Relaxed structures from a DFT study of Sb on Cu's site at the 1/2⟨110⟩ edge dislocation in Cu (Fm-3m)

They can include metastable forms and reference structures, such as a clean host or a free molecule. Learned potentials proposed many of the starting structures, and made any amorphous part.

The defect in the perfect supercell (Cu287Sb), relaxed in PBEsol with the first 48 atoms held:
288
Lattice="20.1574 0 0 10.0787 18.5157 0 0 0 8.7284" pbc="T T T"
Cu 5.039 6.172 0
Cu 7.559 6.172 0
Cu 10.079 6.172 0
Cu 12.598 6.172 0
Cu 8.819 2.057 0.727
Cu 16.378 8.229 0.727
Cu 18.898 8.229 0.727
Cu 21.417 8.229 0.727
Cu 18.898 14.401 0.727
Cu 7.559 4.115 1.455
Cu 10.079 4.115 1.455
Cu 17.638 10.287 1.455
Cu 20.157 10.287 1.455
Cu 8.819 0 2.182
Cu 6.299 6.172 2.182
Cu 8.819 6.172 2.182
Cu 11.339 6.172 2.182
Cu 18.898 12.344 2.182
Cu 15.118 8.229 2.91
Cu 17.638 8.229 2.91
Cu 20.157 8.229 2.91
Cu 22.677 8.229 2.91
Cu 8.819 4.115 3.637
Cu 18.898 10.287 3.637
Cu 5.039 6.172 4.364
Cu 7.559 6.172 4.364
Cu 10.079 6.172 4.364
Cu 12.598 6.172 4.364
Cu 8.819 2.057 5.092
Cu 16.378 8.229 5.092
Cu 18.898 8.229 5.092
Cu 21.417 8.229 5.092
Cu 18.898 14.401 5.092
Cu 7.559 4.115 5.819
Cu 10.079 4.115 5.819
Cu 17.638 10.287 5.819
Cu 20.157 10.287 5.819
Cu 8.819 0 6.546
Cu 6.299 6.172 6.546
Cu 8.819 6.172 6.546
Cu 11.339 6.172 6.546
Cu 18.898 12.344 6.546
Cu 15.118 8.229 7.274
Cu 17.638 8.229 7.274
Cu 20.157 8.229 7.274
Cu 22.677 8.229 7.274
Cu 8.819 4.115 8.001
Cu 18.898 10.287 8.001
Cu 2.547 0.014 0.003
Cu 5.053 0.005 0.004
Cu 7.563 0.003 0.002
Cu 10.074 0.002 0.002
Cu 12.582 0.004 0.005
Cu 15.088 0.013 0.005
Cu 0.048 0.08 0.013
Cu 17.586 0.08 0.014
Cu 15.115 6.177 -0.001
Cu 7.554 12.313 0.014
Cu 10.085 12.314 0.011
Cu 12.605 12.338 -0.001
Cu 25.192 12.336 0.002
Cu 1.277 2.088 0.726
Cu 3.79 2.065 0.73
Cu 6.304 2.061 0.729
Cu 11.332 2.06 0.732
Cu 13.845 2.064 0.734
Cu 16.357 2.087 0.729
Cu 18.896 2.09 0.719
Cu 6.298 8.224 0.731
Cu 8.819 8.221 0.733
Cu 11.339 8.224 0.732
Cu 13.857 8.231 0.729
Cu 23.938 8.232 0.729
Cu 11.36 14.387 0.739
Cu 13.872 14.401 0.723
Cu 16.386 14.4 0.724
Cu 21.411 14.398 0.724
Cu 23.923 14.399 0.726
Cu 26.434 14.386 0.741
Cu 8.82 14.325 0.788
Cu 17.634 4.132 1.447
Cu 20.159 4.131 1.448
Cu 2.526 4.125 1.455
Cu 5.043 4.118 1.456
Cu 12.594 4.118 1.457
Cu 15.11 4.125 1.456
Cu 7.558 10.273 1.465
Cu 10.079 10.274 1.465
Cu 12.598 10.286 1.457
Cu 15.12 10.286 1.453
Cu 22.675 10.285 1.454
Cu 25.196 10.285 1.457
Cu 10.13 16.462 1.524
Cu 12.633 16.464 1.459
Cu 15.137 16.461 1.456
Cu 17.644 16.459 1.455
Cu 20.152 16.458 1.455
Cu 22.658 16.459 1.457
Cu 25.162 16.462 1.461
Cu 27.663 16.462 1.524
Cu 1.284 0.016 2.182
Cu 3.799 0.007 2.187
Cu 6.308 0.004 2.185
Cu 11.328 0.003 2.188
Cu 13.836 0.006 2.19
Cu 16.351 0.016 2.184
Cu 18.896 0.02 2.177
Cu 3.781 6.176 2.182
Cu 13.856 6.176 2.182
Cu 16.376 6.177 2.18
Cu 18.897 6.181 2.177
Cu 21.418 6.178 2.18
Cu 8.819 12.318 2.212
Cu 11.34 12.339 2.191
Cu 13.863 12.342 2.177
Cu 16.381 12.342 2.178
Cu 21.415 12.341 2.179
Cu 23.933 12.342 2.179
Cu 26.455 12.337 2.192
Cu 2.53 2.065 2.912
Cu 5.047 2.062 2.914
Cu 7.561 2.06 2.911
Cu 10.074 2.059 2.913
Cu 12.589 2.062 2.916
Cu 15.106 2.065 2.914
Cu 17.631 2.069 2.893
Cu 20.161 2.069 2.893
Cu 5.04 8.23 2.911
Cu 7.559 8.225 2.915
Cu 10.079 8.225 2.915
Cu 12.598 8.229 2.912
Cu 10.089 14.392 2.935
Cu 12.615 14.398 2.908
Cu 15.13 14.399 2.903
Cu 17.642 14.4 2.906
Cu 20.155 14.399 2.907
Cu 22.667 14.398 2.905
Cu 25.181 14.397 2.911
Cu 27.706 14.391 2.935
Cu 3.784 4.118 3.638
Cu 6.302 4.117 3.638
Cu 11.335 4.117 3.639
Cu 13.854 4.118 3.639
Cu 16.376 4.119 3.631
Cu 18.897 4.126 3.622
Cu 21.419 4.119 3.631
Cu 6.298 10.281 3.642
Cu 11.341 10.282 3.642
Cu 13.863 10.283 3.635
Cu 16.382 10.284 3.635
Cu 21.414 10.284 3.636
Cu 23.932 10.283 3.635
Cu 11.377 16.459 3.636
Cu 13.883 16.459 3.636
Cu 16.39 16.459 3.636
Cu 18.898 16.458 3.637
Cu 21.406 16.458 3.638
Cu 23.912 16.457 3.637
Cu 26.418 16.458 3.637
Cu 28.976 16.458 3.637
Cu 8.819 10.275 3.651
Cu 0.01 0.01 4.339
Cu 17.628 0.009 4.338
Cu 2.536 0.004 4.362
Cu 5.05 0.004 4.369
Cu 7.562 0.002 4.366
Cu 10.075 0.001 4.367
Cu 12.587 0.002 4.371
Cu 15.101 0.003 4.365
Cu 15.118 6.172 4.362
Cu 17.638 6.176 4.359
Cu 20.157 6.176 4.359
Cu 22.677 6.171 4.363
Cu 7.555 12.332 4.38
Cu 10.085 12.332 4.381
Cu 12.611 12.336 4.36
Cu 15.128 12.339 4.358
Cu 17.642 12.342 4.361
Cu 20.156 12.342 4.362
Cu 22.67 12.339 4.36
Cu 25.187 12.336 4.362
Cu 1.261 2.064 5.082
Cu 3.784 2.059 5.094
Cu 6.302 2.06 5.095
Cu 11.335 2.059 5.095
Cu 13.854 2.059 5.097
Cu 16.377 2.062 5.083
Cu 18.897 2.083 5.062
Cu 6.298 8.224 5.093
Cu 8.82 8.22 5.097
Cu 11.341 8.224 5.094
Cu 13.861 8.225 5.091
Cu 23.935 8.225 5.091
Cu 8.82 14.381 5.096
Cu 11.366 14.385 5.089
Cu 13.881 14.395 5.084
Cu 16.389 14.398 5.085
Cu 21.409 14.397 5.088
Cu 23.918 14.394 5.086
Cu 26.433 14.385 5.092
Cu 10.132 16.455 5.75
Cu 2.52 4.115 5.817
Cu 5.041 4.116 5.82
Cu 12.597 4.115 5.821
Cu 15.119 4.115 5.816
Cu 17.638 4.127 5.809
Cu 20.158 4.128 5.808
Cu 7.558 10.269 5.826
Cu 10.082 10.269 5.827
Cu 12.606 10.276 5.817
Cu 15.123 10.283 5.817
Cu 22.673 10.283 5.818
Cu 25.19 10.276 5.819
Cu 12.634 16.454 5.812
Cu 15.137 16.458 5.816
Cu 17.643 16.459 5.819
Cu 20.152 16.458 5.819
Cu 22.659 16.456 5.818
Cu 25.163 16.453 5.814
Cu 27.665 16.454 5.75
Cu 1.282 0.015 6.533
Cu 3.793 0.002 6.547
Cu 6.306 0.003 6.55
Cu 11.331 0.001 6.55
Cu 16.356 0.013 6.535
Cu 18.897 0.075 6.486
Cu 3.779 6.17 6.545
Cu 13.86 6.17 6.545
Cu 16.377 6.177 6.542
Cu 18.898 6.18 6.54
Cu 21.418 6.177 6.543
Cu 11.36 12.313 6.545
Cu 13.872 12.337 6.54
Cu 16.385 12.341 6.542
Cu 21.413 12.34 6.545
Cu 23.926 12.336 6.543
Cu 26.439 12.313 6.547
Cu 13.845 0 6.551
Cu 8.821 12.31 6.555
Cu 2.525 2.065 7.271
Cu 5.043 2.059 7.275
Cu 7.561 2.059 7.274
Cu 10.077 2.058 7.276
Cu 12.594 2.058 7.278
Cu 15.112 2.063 7.274
Cu 17.631 2.087 7.262
Cu 20.163 2.088 7.26
Cu 5.037 8.224 7.275
Cu 7.558 8.22 7.278
Cu 10.081 8.22 7.278
Cu 12.601 8.224 7.275
Cu 10.13 14.321 7.259
Cu 27.669 14.32 7.26
Cu 12.629 14.388 7.269
Cu 15.135 14.397 7.268
Cu 17.643 14.4 7.271
Cu 20.154 14.399 7.272
Cu 22.663 14.396 7.27
Cu 25.169 14.387 7.271
Cu 3.782 4.117 8.001
Cu 6.301 4.116 8.001
Cu 11.337 4.115 8.002
Cu 13.856 4.117 8.002
Cu 16.374 4.129 7.996
Cu 18.897 4.135 7.992
Cu 21.421 4.13 7.995
Cu 6.296 10.271 8.007
Cu 8.819 10.265 8.01
Cu 11.343 10.272 8.007
Cu 13.861 10.284 8.001
Cu 16.38 10.286 8
Cu 21.416 10.286 8.001
Cu 23.934 10.284 8.001
Cu 11.436 16.46 8
Cu 13.897 16.459 8
Cu 16.392 16.459 8.001
Cu 18.898 16.459 8.001
Cu 21.403 16.457 8.001
Cu 23.899 16.457 8.002
Cu 26.36 16.457 8.002
Sb 28.976 16.458 8.001
Cu 17.636 6.18 8.724
Cu 20.158 6.181 8.724
Cu 22.679 6.177 8.728
Cu 15.122 12.343 8.724
Cu 17.64 12.343 8.726
Cu 20.156 12.342 8.728
Cu 22.674 12.341 8.727
